Relaxed structures from a DFT study of gaseous Ir(EtCp)2; name: bis(ethylcyclopentadienyl)iridium

They can include metastable forms and fragments. An ion may have rearranged or come apart. Learned potentials proposed many of the starting structures.

The neutral form of Ir(EtCp)2 (14 C, 18 H and 1 Ir atoms, doublet), relaxed in ωB97X-D3(BJ):
33
pbc="F F F"
Ir -0.192 1.075 -0.02
C 1.943 0.495 1.004
C 0.942 0.046 1.869
C 0.769 -1.349 2.405
C -0.595 -1.978 2.109
C 0.074 1.177 2.159
C 0.629 2.348 1.546
C 1.708 1.897 0.716
H 2.712 -0.126 0.544
H 0.928 -1.322 3.498
H 1.57 -1.985 1.995
H -0.687 -2.963 2.593
H -0.73 -2.106 1.026
H -1.416 -1.341 2.473
H -0.754 1.164 2.868
H 0.287 3.375 1.67
H 2.354 2.533 0.113
C -1.647 -0.165 -1.077
C -0.584 0.174 -1.975
C 0.358 -0.765 -2.681
C 0.718 -2.009 -1.871
C -0.633 1.609 -2.132
C -1.812 2.124 -1.5
C -2.349 1.055 -0.743
H -1.931 -1.165 -0.754
H -0.099 -1.067 -3.642
H 1.273 -0.207 -2.938
H -0.174 -2.617 -1.65
H 1.176 -1.723 -0.912
H 1.426 -2.648 -2.422
H 0.051 2.18 -2.761
H -2.103 3.172 -1.436
H -3.209 1.113 -0.075

The cation of Ir(EtCp)2 (14 C, 18 H and 1 Ir atoms, charge +1, singlet), relaxed in ωB97X-D3(BJ):
33
pbc="F F F"
Ir -0.157 1.029 -0.019
C 1.785 0.528 0.815
C 0.765 0.054 1.712
C 0.567 -1.37 2.152
C -0.863 -1.71 2.565
C 0.018 1.206 2.142
C 0.577 2.373 1.525
C 1.673 1.953 0.702
H 2.524 -0.095 0.312
H 1.253 -1.545 2.999
H 0.907 -2.035 1.344
H -0.939 -2.771 2.841
H -1.572 -1.52 1.744
H -1.187 -1.122 3.437
H -0.833 1.195 2.821
H 0.227 3.396 1.653
H 2.306 2.601 0.097
C -1.469 -0.326 -1.097
C -0.441 0.128 -1.994
C 0.544 -0.721 -2.748
C 0.896 -2.039 -2.064
C -0.567 1.558 -2.087
C -1.666 1.978 -1.267
C -2.223 0.81 -0.651
H -1.649 -1.36 -0.807
H 0.105 -0.921 -3.741
H 1.451 -0.123 -2.931
H 0.015 -2.69 -1.952
H 1.325 -1.868 -1.064
H 1.636 -2.594 -2.659
H 0.07 2.209 -2.685
H -2.01 3.002 -1.129
H -3.069 0.79 0.036

The anion of Ir(EtCp)2 (14 C, 18 H and 1 Ir atoms, charge -1, singlet), relaxed in ωB97X-D3(BJ):
33
pbc="F F F"
Ir 0.386 0.163 0.027
C 2.197 -0.663 0.993
C 1.075 -1.163 1.735
C 0.69 -2.606 1.928
C -0.793 -2.883 1.673
C 0.393 -0.001 2.229
C 1.161 1.18 1.917
C 2.288 0.766 1.149
H 2.915 -1.287 0.458
H 0.961 -2.94 2.951
H 1.296 -3.215 1.236
H -1.033 -3.953 1.809
H -1.057 -2.569 0.651
H -1.428 -2.305 2.365
H -0.526 -0.009 2.815
H 0.917 2.199 2.218
H 3.07 1.407 0.744
C 0.176 -0.292 -2.07
C -0.439 0.963 -1.597
C -0.257 2.355 -2.149
C -0.538 3.454 -1.125
C -1.574 0.394 -0.842
C -1.97 -0.891 -1.506
C -0.915 -1.305 -2.242
H 1.042 -0.282 -2.746
H 0.784 2.444 -2.51
H -0.91 2.497 -3.035
H 0.127 3.329 -0.256
H -1.575 3.39 -0.755
H -0.392 4.462 -1.553
H -2.333 1.031 -0.369
H -2.912 -1.424 -1.344
H -0.827 -2.243 -2.8
